Relaxed structures: amorphous SiO2/HfO2 with an oxide layer of 75% Zr and 25% W

Each slab has the added oxide between SiO2 below and HfO2 above. Learned potentials melted, quenched and relaxed it. DFT then relaxed only its middle, for up to 12 steps.

A slab (Hf24O114Si24W2Zr6), relaxed in r2SCAN:
170
Lattice="10.5 0 0 0 10.5 0 0 0 30" pbc="T T F"
O 7.79 6.24 5.48
O 4.939 6.402 5.532
O 10.41 6.859 5.471
O 6.233 4.165 5.705
O 9.533 4.225 5.811
O 0.733 9.463 5.842
O 2.525 7.428 5.855
O 2.498 0.951 6.021
Si 6.339 5.727 6.036
O 10.414 1.648 6.127
O 7.831 2.153 6.102
Si 9.263 5.832 6.063
Si 0.988 7.881 6.191
O 5.089 1.95 6.264
Si 1.001 0.464 6.468
Si 9.294 2.764 6.536
Si 6.422 2.822 6.573
Si 3.802 6.824 6.647
Si 3.625 1.691 6.932
O 2.949 3.075 7.419
O 6.349 5.993 7.642
O 4.55 7.909 7.612
O 3.467 5.588 7.681
O 9.305 6.053 7.687
O 0.857 7.606 7.793
O 1.061 4.887 8.03
O 0.977 0.293 8.074
O 7.126 8.416 8.117
O 3.947 0.714 8.165
O 9.174 3.035 8.16
O 6.599 3.22 8.16
Si 2.572 4.368 8.293
Si 5.906 7.375 8.348
Si 0.24 6.236 8.423
O 9.079 9.995 8.806
O 6.504 0.295 8.91
Si 7.905 3.385 9.137
Si 7.565 9.588 9.136
Si 0.097 10.312 9.318
Si 4.873 0.215 9.414
O 3.081 4.152 9.79
O 5.716 7.054 9.914
O 4.388 9.221 9.891
O 0.047 6.278 9.981
O 7.869 4.737 10.085
O 0.857 9.152 10.143
O 7.932 2.193 10.25
O 10.391 1.103 10.348
O 3.207 6.73 10.515
O 4.58 1.088 10.747
Si 4.464 7.777 10.659
O 7.52 9.354 10.749
Si 9.074 1.545 11.098
Si 3.141 5.164 11.067
Si 0.354 5.823 11.506
Si 8.077 5.447 11.603
O 1.664 4.945 11.695
O 8.14 7.099 11.749
Si 0.747 8.764 11.739
O 9.591 4.964 12.005
O 4.306 4.808 12.081
Si 8.212 8.703 12.092
O 9.766 9.411 12.051
O 0.526 7.243 12.205
O 4.712 7.931 12.23
Si 4.273 1.299 12.334
O 8.82 1.512 12.602
O 2.832 2.041 12.558
O 2.007 9.276 12.553
O 7.083 4.891 12.721
O 5.457 2.256 12.873
O 4.34 0.014 13.339
Zr 5.469 4.059 13.542
O 7.825 9.407 13.472
Zr 3.616 8.701 13.649
O 0.748 1.128 13.905
Si 1.973 2.177 13.961
Zr 9.448 0.244 14.085
O 2.418 6.564 14.057
O 1.563 3.748 14.266
O 10.315 8.831 14.639
O 3.998 4.423 14.885
O 4.979 8.146 15.146
O 3.007 1.849 15.171
W 2.356 5.242 15.191
O 8.885 1.715 15.265
O 6.124 2.984 15.5
O 2.363 8.553 15.687
Zr 4.677 1.493 16.113
W 0.63 8.852 16.201
O 0.856 5.358 16.288
Zr 7.725 2.412 16.57
O 3.379 6.086 16.637
O 10.492 10.471 16.673
O 6.588 0.737 16.827
Zr 4.184 8.161 16.808
O 3.789 10.269 16.759
O 10.336 7.598 17.122
O 4.468 1.898 18.065
O 8.062 3.895 18.06
O 8.693 1.426 18.324
Hf 0.169 5.74 18.296
O 5.239 6.885 18.265
O 1.848 6.818 18.45
O 1.639 9.393 18.37
O 1.559 1.441 18.493
O 1.745 4.285 18.502
O 5.144 4.338 18.529
O 8.631 6.397 18.524
O 5.22 9.448 18.505
O 8.635 9.375 18.571
Hf 7.008 0.069 18.725
Hf 3.242 0.304 18.723
Hf 3.43 5.517 18.732
Hf 10.382 0.256 18.805
Hf 6.847 5.495 18.823
O 6.708 1.713 19.875
Hf 4.993 2.87 19.935
Hf 8.615 2.91 19.888
Hf 1.568 2.891 19.952
Hf 8.717 7.931 19.987
Hf 1.704 8.109 20.003
Hf 5.206 8.115 20.048
O 10.224 4.249 20.106
O 0 6.958 20.079
O 10.295 1.723 20.248
O 3.512 6.951 20.225
O 3.353 1.706 20.278
O 6.88 6.932 20.273
O 3.377 4.242 20.436
O 6.957 4.246 20.433
O 3.375 9.509 20.386
O 10.453 9.479 20.424
O 6.875 9.47 20.48
O 1.631 3.102 22.088
O 5.129 3.101 22.088
O 8.63 3.102 22.089
O 1.628 8.352 22.089
O 5.131 8.352 22.091
O 8.63 8.352 22.091
O 1.631 0.377 22.284
O 5.133 0.376 22.283
O 8.63 0.376 22.288
O 1.634 5.627 22.281
O 5.13 5.627 22.284
O 8.631 5.625 22.287
Hf 3.381 4.513 22.573
Hf 6.88 4.513 22.573
Hf 10.382 4.513 22.572
Hf 3.381 9.764 22.573
Hf 6.88 9.763 22.577
Hf 10.381 9.762 22.575
Hf 1.632 1.849 23.671
Hf 5.132 1.848 23.671
Hf 8.631 1.848 23.673
Hf 1.632 7.097 23.671
Hf 5.13 7.098 23.673
Hf 8.632 7.098 23.674
O 3.381 3.141 24.044
O 6.877 3.14 24.043
O 10.382 3.139 24.042
O 3.377 8.391 24.043
O 6.88 8.39 24.049
O 10.381 8.387 24.046
O 3.382 0.701 24.098
O 6.88 0.7 24.102
O 10.382 0.7 24.098
O 10.384 5.948 24.097
O 3.382 5.95 24.1
O 6.879 5.951 24.097

A slab (Hf24O114Si24W2Zr6), relaxed in r2SCAN:
170
Lattice="10.5 0 0 0 10.5 0 0 0 30" pbc="T T F"
O 8.519 3.264 5.537
O 7.074 5.351 5.466
O 4.987 6.878 5.626
O 9.658 9.838 5.658
O 0.181 1.954 5.806
O 0.359 4.674 5.818
O 10.15 7.222 5.829
O 5.812 2.971 5.904
O 3.707 4.437 5.941
O 2.232 6.563 5.896
O 7.643 7.976 5.907
Si 7.146 3.866 6.135
Si 6.57 6.749 6.117
Si 9.993 3.36 6.229
Si 3.713 6.039 6.289
Si 9.18 8.419 6.333
Si 0.732 6.16 6.398
Si 0.029 0.477 6.457
O 3.584 1.677 6.549
Si 4.358 3.107 6.638
O 1.559 10.446 6.666
Si 2.772 0.63 7.508
O 6.54 6.491 7.705
O 9.819 3.483 7.84
O 7.267 3.893 7.759
O 9.779 0.637 7.902
O 3.912 6.239 7.893
O 0.684 6.24 8.028
O 9.44 8.628 7.953
O 3.672 9.899 8.109
O 4.418 3.445 8.208
O 2.139 1.494 8.736
Si 8.556 4.02 8.714
Si 5.299 6.483 8.717
O 8.817 5.601 9.037
Si 9.726 9.904 8.978
O 5.295 8.048 9.243
Si 10.315 6.126 9.432
Si 4.352 9.352 9.524
Si 4.298 3.867 9.743
O 8.719 0.241 9.949
O 5.11 5.314 9.869
O 0.525 9.625 9.913
O 8.457 3.013 9.98
O 2.688 3.658 10.078
Si 1.944 2.176 10.171
O 5.063 0.134 10.259
O 10.047 7.423 10.362
O 0.35 2.016 10.533
O 0.478 5.113 10.535
Si 9.221 1.706 10.567
O 3.325 8.773 10.634
O 5.068 2.779 10.665
Si 4.542 1.345 11.248
O 2.883 1.351 11.218
Si 0.182 8.651 11.195
O 8.646 1.414 12.063
Si 0.529 4.944 12.149
O 9.59 9.363 12.149
O 1.409 8.303 12.152
Si 3.009 8.548 12.204
O 10.159 3.659 12.664
O 2.061 4.66 12.679
O 4.987 1.249 12.783
Si 8.881 0.073 12.943
O 3.709 7.218 12.871
O 10.459 6.214 12.98
O 3.367 9.741 13.195
O 7.573 9.913 13.673
O 7.923 7.21 13.766
O 9.817 0.712 14.109
O 2.524 2.478 14.132
Si 2.198 4.038 14.177
Zr 3.722 0.872 14.312
O 7.642 2.575 14.307
Zr 9.707 2.943 14.438
O 5.848 5.177 14.54
Zr 4.376 6.681 14.603
Zr 9.674 6.473 14.768
W 7.513 8.506 14.936
O 0.816 4.374 15.001
O 5.711 8.149 14.963
O 3.187 4.991 15.11
O 4.988 2.525 15.204
W 6.396 3.545 15.157
O 9.506 8.692 15.157
O 8.712 4.7 15.318
O 2.117 10.345 15.459
O 0.273 2.003 15.9
Zr 0.148 10.306 15.858
O 4.557 0.088 16.137
O 3.191 7.362 16.194
O 7.916 7.087 16.3
O 7.175 9.882 16.375
O 0.212 6.387 16.498
Hf 1.958 5.668 16.752
O 6.833 3.671 16.872
Hf 2.978 9.348 17.097
Si 5.815 10.265 17.134
O 1.015 8.863 17.154
Zr 8.042 5.397 17.312
O 2.017 3.835 17.745
O 10.123 0.439 17.787
Hf 0.634 2.23 17.833
O 5.106 8.992 17.934
O 2.284 0.763 18.105
O 9.528 3.343 18.258
O 5.992 0.734 18.449
O 6.368 5.752 18.352
O 2.431 6.064 18.749
O 9.249 5.724 18.918
O 9.07 8.64 18.995
Hf 0.335 9.415 18.999
O 2.549 9.008 19.184
Hf 2.467 4.095 19.761
O 1.218 2.486 19.861
Hf 5.829 9.265 19.878
O 3.93 2.571 20.006
Hf 2.574 0.881 20.088
Hf 9.28 3.953 20.104
O 7.56 2.88 20.232
Hf 5.875 6.128 20.192
Hf 6.02 1.748 20.258
Hf 9.091 7.185 20.273
Hf 2.549 7.305 20.284
O 4.556 7.733 20.322
O 7.094 7.776 20.307
O 0.567 7.74 20.374
O 4.366 0.019 20.698
O 7.157 0.065 20.683
O 0.67 4.858 20.707
O 4.01 5.245 20.683
O 0.831 10.491 20.669
O 7.772 5.344 20.789
O 2.389 1.301 22.345
O 5.894 1.298 22.344
O 9.391 1.301 22.348
O 5.893 6.548 22.342
O 9.394 6.549 22.342
O 2.388 6.552 22.346
O 2.392 4.022 22.541
O 5.892 4.021 22.535
O 9.393 4.021 22.543
O 2.391 9.274 22.544
O 5.893 9.27 22.538
O 9.391 9.272 22.538
Hf 0.642 5.138 22.83
Hf 4.142 5.136 22.826
Hf 7.642 5.135 22.824
Hf 0.64 10.388 22.83
Hf 4.142 10.386 22.827
Hf 7.642 10.388 22.829
Hf 2.392 2.55 23.93
Hf 9.391 2.55 23.934
Hf 5.891 2.55 23.927
Hf 2.39 7.8 23.931
Hf 5.892 7.798 23.927
Hf 9.391 7.799 23.928
O 0.641 1.255 24.305
O 4.141 1.253 24.299
O 7.642 1.255 24.304
O 0.639 6.505 24.305
O 4.144 6.503 24.3
O 7.643 6.504 24.297
O 0.642 3.698 24.358
O 4.143 3.695 24.353
O 7.638 3.698 24.355
O 0.639 8.948 24.356
O 4.142 8.945 24.354
O 7.64 8.946 24.355

A slab (Hf24O114Si24W2Zr6), relaxed in r2SCAN:
170
Lattice="10.5 0 0 0 10.5 0 0 0 30" pbc="T T F"
O 1.726 0.815 5.487
O 8.563 4.352 5.54
O 8.873 7.211 5.62
O 9.904 9.843 5.608
O 4.494 1.259 5.685
O 7.326 1.817 5.811
O 9.898 2.016 5.845
O 2.766 3.223 5.868
Si 0.227 0.651 6.149
O 5.592 3.574 6.092
O 6.58 5.995 6.149
Si 2.967 1.622 6.179
Si 8.563 2.838 6.226
Si 8.208 5.837 6.196
Si 5.797 2.002 6.353
O 1.761 5.754 6.372
Si 9.53 8.482 6.435
Si 2.728 4.519 6.821
Si 5.654 4.928 6.957
O 0.451 7.987 6.989
O 4.114 5.325 7.083
Si 1.43 6.865 7.523
O 8.553 8.902 7.649
O 0.432 0.506 7.764
O 2.876 1.287 7.773
O 8.455 3.114 7.84
O 8.64 5.703 7.767
O 5.712 1.647 7.924
O 2.188 3.916 8.237
O 2.737 7.598 8.154
O 6.353 4.644 8.403
Si 7.969 4.474 8.614
Si 1.719 0.686 8.748
O 0.811 6.047 8.775
Si 8.082 9.222 9.146
O 6.681 10.021 9.066
Si 6.043 0.953 9.313
O 2.347 9.858 9.328
Si 1.594 4.813 9.524
Si 2.725 8.349 9.581
O 9.175 10.295 9.767
O 0.98 1.358 10.003
O 4.669 0.775 10.14
O 8.345 4.592 10.135
O 7.136 1.753 10.197
O 7.916 8.025 10.228
O 4.219 8.229 10.205
O 0.594 3.907 10.376
Si 10.139 0.714 10.67
O 2.582 5.465 10.686
O 1.684 7.833 10.722
O 9.387 2.13 11.184
Si 4.442 0.874 11.732
Si 10.495 3.312 11.747
Si 8.102 4.725 11.728
Si 7.43 1.919 11.79
Si 2.101 6.637 11.772
Si 7.54 7.766 11.813
Si 4.473 8.381 11.787
O 3.305 1.947 12.024
O 0.054 10.453 11.989
O 7.126 3.495 12.146
O 7.567 6.174 12.059
O 5.997 8.152 12.111
O 5.885 1.314 12.343
O 4.062 9.874 12.339
O 9.521 4.402 12.424
O 3.391 7.419 12.591
O 0.986 2.696 12.825
O 8.425 8.599 12.849
O 1.038 6.23 12.862
O 8.075 1.215 13.145
Zr 9.605 10.024 13.647
W 2.606 2.202 13.819
O 2.086 0.404 13.915
O 0.54 8.68 14.104
O 2.847 3.962 14.254
O 4.359 1.847 14.376
Zr 6.388 2.06 14.431
Hf 2.535 9.015 14.464
O 8.669 5.927 14.691
Zr 0.078 6.548 14.743
O 6.867 3.891 14.885
O 9.538 0.38 15.438
O 2.015 7.275 15.443
O 4.394 8.245 15.537
Si 7.533 5.211 15.571
O 1.864 2.196 15.691
O 6.287 6.292 15.733
O 0.674 5.016 15.843
O 6.648 1.197 16.102
Hf 2.303 4.147 16.254
O 2.332 9.809 16.297
O 3.983 5.29 16.527
W 4.797 6.901 16.659
O 10.11 7.503 16.66
O 8.078 4.774 17.022
Hf 1.544 8.07 17.216
O 4.125 1.816 17.251
Hf 9.424 0.404 17.369
Zr 2.324 1.105 17.437
Zr 5.958 1.618 17.954
O 3.235 7.273 17.999
O 8.238 9.379 17.956
O 5.767 7.258 18.126
O 0.393 9.552 18.061
O 2.092 3.435 18.162
O 8.062 1.395 18.434
O 0.448 1.431 18.456
Hf 9.43 7.894 18.588
O 6.174 3.516 18.707
Hf 7.985 4.573 18.962
O 0.854 7.119 18.954
O 5.787 10.395 19.049
O 2.799 10.429 19.093
O 8.071 6.582 19.198
O 9.693 3.917 19.505
Hf 1.013 3.409 19.869
Hf 2.653 6.91 20.011
Hf 7.704 10.43 19.981
O 4.345 5.576 20.076
O 9.52 9.495 20.15
Zr 0.86 10.344 20.104
O 4.376 1.897 20.205
Hf 5.998 6.999 20.167
O 4.339 8.243 20.345
Hf 5.104 3.718 20.41
Hf 4.325 10.328 20.402
O 6.8 5.038 20.696
O 1.839 5.087 20.653
O 6.969 8.674 20.746
O 7.108 1.603 20.807
O 1.543 1.668 20.77
O 1.853 8.706 20.77
O 0.425 3.406 22.354
O 5.675 3.406 22.36
O 0.423 6.907 22.355
O 5.673 6.908 22.36
O 0.422 10.405 22.355
O 5.671 10.407 22.361
O 2.954 3.407 22.553
O 8.202 3.407 22.557
O 2.952 6.906 22.554
O 8.2 6.91 22.558
O 2.95 10.407 22.554
O 8.2 10.408 22.558
Hf 1.84 1.657 22.838
Hf 7.089 1.658 22.846
Hf 1.841 5.155 22.838
Hf 7.09 5.157 22.844
Hf 1.838 8.656 22.838
Hf 7.087 8.658 22.847
Hf 4.426 3.405 23.944
Hf 9.678 3.406 23.942
Hf 4.423 6.905 23.944
Hf 9.676 6.907 23.941
Hf 4.422 10.406 23.945
Hf 9.676 10.406 23.942
O 0.471 1.657 24.309
O 5.72 1.656 24.317
O 0.472 5.154 24.309
O 5.72 5.156 24.314
O 0.471 8.657 24.312
O 5.719 8.656 24.319
O 3.278 1.657 24.367
O 8.531 1.658 24.37
O 3.279 5.157 24.368
O 8.532 5.159 24.369
O 3.278 8.656 24.366
O 8.531 8.659 24.37

A slab (Hf24O114Si24W2Zr6), relaxed in r2SCAN:
170
Lattice="10.5 0 0 0 10.5 0 0 0 30" pbc="T T F"
O 9.453 1.031 5.501
O 2.692 1.472 5.514
O 0.976 9.902 5.493
O 3.265 4.152 5.736
O 9.105 8.671 5.7
O 3.424 9.337 5.686
O 4.354 6.725 5.76
O 8.498 3.562 5.883
Si 9.963 10.041 6.013
O 0.69 3.065 6.132
Si 2.359 10.477 6.109
O 5.934 4.643 6.171
O 8.193 6.123 6.227
Si 9.647 2.476 6.296
Si 2.338 2.895 6.264
Si 4.397 5.188 6.374
Si 4.208 8.184 6.506
Si 7.524 4.675 6.611
Si 8.807 7.499 6.833
O 5.645 8.907 6.785
O 9.979 10.101 7.635
O 2.252 0.192 7.741
O 10.143 7.243 7.696
O 2.799 2.696 7.821
O 9.347 2.107 7.859
O 3.961 5.355 7.943
O 3.351 7.867 7.86
O 7.769 8.031 7.94
O 7.481 0.161 7.987
Si 6.704 9.219 7.97
O 7.533 4.379 8.198
Si 9.003 0.622 8.416
Si 2.952 1.328 8.685
Si 3.072 6.487 8.695
O 1.5 6.109 8.828
O 4.458 0.77 8.949
Si 0.19 6.934 9.121
O 5.98 9.223 9.442
Si 7.613 4.155 9.821
O 9.817 5.894 9.941
O 0.338 8.313 9.93
O 9.157 0.503 10.018
O 2.152 1.364 10.087
Si 4.947 10.263 10.129
O 6.333 3.232 10.231
O 9.001 3.377 10.202
O 3.542 6.765 10.221
O 7.585 5.484 10.836
O 3.754 9.361 10.758
O 5.519 0.856 11.211
O 3.836 2.971 11.165
O 1.181 3.479 11.191
Si 5.375 2.482 11.285
Si 3.327 7.9 11.349
Si 2.336 2.336 11.386
Si 10.074 3.38 11.441
Si 9.082 5.936 11.377
Si 9.377 0.497 11.629
Si 0.3 8.367 11.55
O 9.572 7.356 12.031
O 1.81 7.934 11.974
O 0.021 9.882 12.008
O 9.881 1.948 12.155
O 9.649 4.711 12.298
O 8.086 0.16 12.492
O 4.303 7.516 12.581
O 2.248 1.558 12.797
O 5.83 2.957 12.806
O 6.511 8.661 13.488
O 4.115 9.969 13.473
Si 4.935 8.589 13.607
Zr 7.695 9.981 14.317
Zr 2.684 0.437 14.416
W 5.873 2.748 14.629
O 7.266 1.662 14.681
O 4.219 2.006 14.832
O 9.211 8.847 14.783
O 1.955 8.815 15.018
O 6.356 4.38 15.222
O 4.595 8.128 15.152
O 2.859 6.161 15.334
O 0.87 0.65 15.55
Si 3.031 7.73 15.569
O 6.344 10.162 15.948
Zr 0.07 9.212 16.098
O 0.188 3.893 16.299
O 0.253 6.903 16.255
O 3.555 0.074 16.356
O 9.06 0.344 16.587
O 3.259 3.699 16.577
O 5.867 2.49 16.787
O 8.505 5.543 16.819
Zr 10.374 1.88 17.001
W 10.298 5.44 17.12
Hf 3.737 1.921 17.245
O 8.4 2.725 17.223
Zr 3.397 5.507 17.173
O 3.363 7.807 17.176
Hf 7.051 4.215 17.253
Zr 4.962 9.28 17.256
Hf 7.24 0.881 17.395
O 1.781 1.577 17.885
O 5.296 5.202 17.91
O 1.59 5.422 18.037
O 10.307 8.956 18.053
O 7.033 9.425 18.204
O 5.104 0.632 18.267
O 10.003 5.183 19.014
O 10.162 1.746 19.076
O 3.652 2.589 19.246
O 7.295 4.832 19.246
O 4.9 8.495 19.22
O 7.164 1.673 19.379
O 1.924 8.488 19.642
O 3.44 5.737 19.78
Hf 1.732 1.608 19.918
Hf 5.341 5.21 19.974
Hf 10.361 8.738 19.968
Hf 5.165 1.53 20.133
Hf 1.54 5.286 20.078
O 8.648 7.429 20.073
Hf 7.042 8.73 20.061
O 3.369 0.347 20.416
O 8.677 10.004 20.396
Hf 8.801 1.576 20.526
Hf 8.66 5.358 20.542
Hf 3.482 8.9 20.554
O 1.241 3.418 20.709
O 0.67 0.059 20.823
O 6.089 6.854 20.826
O 5.628 3.426 20.854
O 0.505 6.787 20.865
O 5.915 10.287 20.905
O 9.005 3.485 21.027
O 2.142 1.674 22.441
O 7.392 1.674 22.442
O 2.141 5.168 22.439
O 7.391 5.17 22.444
O 2.14 8.673 22.436
O 7.389 8.671 22.441
O 4.863 1.669 22.63
O 10.114 1.677 22.637
O 4.863 5.166 22.635
O 10.112 5.172 22.635
O 4.862 8.668 22.633
O 10.112 8.673 22.637
Hf 0.731 3.425 22.925
Hf 5.981 3.418 22.924
Hf 0.726 6.922 22.92
Hf 5.977 6.918 22.924
Hf 0.728 10.424 22.923
Hf 5.979 10.419 22.923
Hf 3.396 1.668 24.024
Hf 8.644 1.673 24.028
Hf 3.393 5.166 24.024
Hf 8.644 5.17 24.028
Hf 3.39 8.667 24.022
Hf 8.641 8.671 24.027
O 2.1 3.422 24.4
O 4.543 3.415 24.449
O 7.35 3.422 24.4
O 2.096 6.923 24.392
O 4.537 6.916 24.448
O 7.346 6.925 24.399
O 9.788 6.92 24.449
O 2.098 10.419 24.396
O 4.54 10.418 24.446
O 7.347 10.422 24.399
O 9.789 10.423 24.448
O 9.792 3.424 24.453

A slab (Hf24O114Si24W2Zr6), relaxed in r2SCAN:
170
Lattice="10.5 0 0 0 10.5 0 0 0 30" pbc="T T F"
O 9.097 1.572 5.427
O 8.231 4.339 5.516
O 7.171 6.848 5.517
O 8.261 9.441 5.573
O 0.413 10.182 5.816
Si 9.341 0.075 6.078
Si 8.939 3.014 6.219
O 5.529 4.785 6.188
Si 7.1 5.345 6.198
Si 7.196 8.347 6.205
O 5.653 8.899 6.223
O 3.192 10.084 6.168
O 5.599 0.946 6.402
O 2.897 3.779 6.64
O 10.487 3.394 6.73
Si 4.717 10.113 6.788
Si 1.708 10.411 6.8
O 1.726 1.472 7.239
O 7.702 2.66 7.243
Si 4.393 4.19 7.246
Si 1.526 3.075 7.304
Si 6.295 1.896 7.54
O 9.164 0.213 7.696
O 7.702 8.119 7.734
O 7.541 5.536 7.757
O 5.116 2.912 7.942
O 1.435 9.415 8.056
O 4.487 10.1 8.397
O 4.138 5.215 8.479
O 6.744 0.899 8.731
Si 7.386 6.855 8.701
O 1.603 3.578 8.837
Si 8.28 0.438 9.016
O 5.848 6.997 9.2
Si 1.4 9.945 9.611
O 1.133 1.058 9.81
O 8.85 1.743 9.783
Si 4.857 5.706 9.793
O 8.531 7.12 9.909
O 8.241 9.675 9.995
Si 4.348 10.367 10.023
Si 1.385 2.651 10.168
O 0.246 8.938 10.151
O 2.846 9.791 10.319
O 4.619 1.438 10.415
O 5.157 4.231 10.525
Si 9.213 8.499 10.527
O 3.809 6.486 10.729
O 2.713 3.023 10.978
O 0.111 3.119 11.045
Si 4.328 2.898 11.115
O 5.232 9.495 11.105
Si 9.289 2.201 11.259
O 9.672 0.854 12.045
O 8.128 2.968 12.065
O 9.349 8.651 12.168
Si 3.597 6.431 12.32
Si 4.979 8.938 12.613
O 4.481 2.939 12.728
O 7.341 5.324 12.739
O 3.532 8.018 12.718
Si 10.082 10.033 12.816
O 1.194 9.925 12.931
O 2.434 5.565 12.954
O 6.173 7.917 13.036
O 4.882 5.753 13.068
Si 8.048 3.982 13.347
Si 6.486 6.382 13.675
O 4.417 9.996 13.694
O 9.617 4.057 13.852
Zr 3.551 4.15 13.984
Zr 2.55 9.285 14.243
O 9.436 10.036 14.287
O 1.714 3.498 14.442
O 8.046 6.785 14.51
O 7.153 3.545 14.602
O 0.87 7.874 14.727
Si 0.246 3.911 14.986
Zr 9.346 8.181 14.96
O 5.875 6.064 15.207
O 1.932 0.443 15.67
O 4.562 3.493 15.707
O 7.522 8.784 15.848
O 3.095 8.136 15.852
O 10.415 2.55 15.964
O 0.205 5.212 15.96
O 2.968 5.287 16.199
Hf 1.505 6.848 16.4
O 7.381 1.756 16.529
Zr 6.666 3.549 16.554
Zr 7.066 6.873 16.552
Hf 6.759 10.439 16.634
W 0.826 1.202 16.807
O 4.824 10.363 16.783
O 8.113 5.034 16.923
O 10.023 10.481 16.89
O 9.777 7.621 16.98
W 3.577 3.921 17.294
O 2.087 2.744 17.498
O 5.525 7.843 17.579
O 5.349 5.146 17.739
Zr 3.85 8.905 17.687
O 4.882 2.647 17.865
O 1.627 8.269 17.957
Hf 9.703 5.43 18.218
O 1.257 5.726 18.205
O 7.671 9.989 18.274
O 1.243 0.377 18.506
Hf 10.27 9.05 18.555
O 7.5 6.796 18.707
O 10.192 3.51 18.944
O 7.094 3.287 18.969
O 3.386 4.35 19.121
Hf 5.468 6.5 19.235
O 3.624 7.196 19.315
O 10.147 7.131 19.399
O 3.895 9.898 19.401
Hf 5.172 3.107 19.823
Hf 1.631 3.362 19.872
Hf 1.729 6.924 19.878
O 3.346 2.064 20.132
Hf 2.397 0.247 20.245
O 8.846 5.24 20.242
O 9.045 9.11 20.246
Hf 7.378 10.413 20.17
O 8.76 1.29 20.314
Hf 8.534 3.207 20.257
O 1.177 8.857 20.441
Hf 8.316 7.226 20.464
O 5.714 5.014 20.625
O 6.441 8.399 20.602
O 6.029 1.493 20.67
O 0.901 1.712 20.717
O 1.155 5.127 20.714
O 2.157 3.373 22.281
O 7.407 3.367 22.286
O 2.157 6.871 22.285
O 7.406 6.871 22.285
O 2.155 10.369 22.279
O 7.407 10.376 22.286
O 4.88 3.37 22.479
O 10.13 3.372 22.477
O 4.88 6.87 22.48
O 10.128 6.871 22.479
O 4.879 10.372 22.475
O 10.128 10.37 22.475
Hf 0.744 1.621 22.761
Hf 5.997 1.621 22.771
Hf 0.745 5.122 22.767
Hf 5.994 5.12 22.769
Hf 0.744 8.621 22.765
Hf 5.994 8.622 22.767
Hf 3.407 3.369 23.867
Hf 8.66 3.37 23.87
Hf 3.409 6.869 23.868
Hf 8.659 6.87 23.869
Hf 3.408 10.369 23.865
Hf 8.66 10.37 23.869
O 2.114 1.622 24.234
O 7.365 1.624 24.249
O 2.114 5.121 24.242
O 7.365 5.122 24.242
O 2.114 8.625 24.24
O 7.364 8.624 24.24
O 4.555 1.618 24.293
O 9.808 1.62 24.29
O 4.555 5.119 24.293
O 9.806 5.121 24.293
O 4.555 8.62 24.291
O 9.806 8.621 24.293
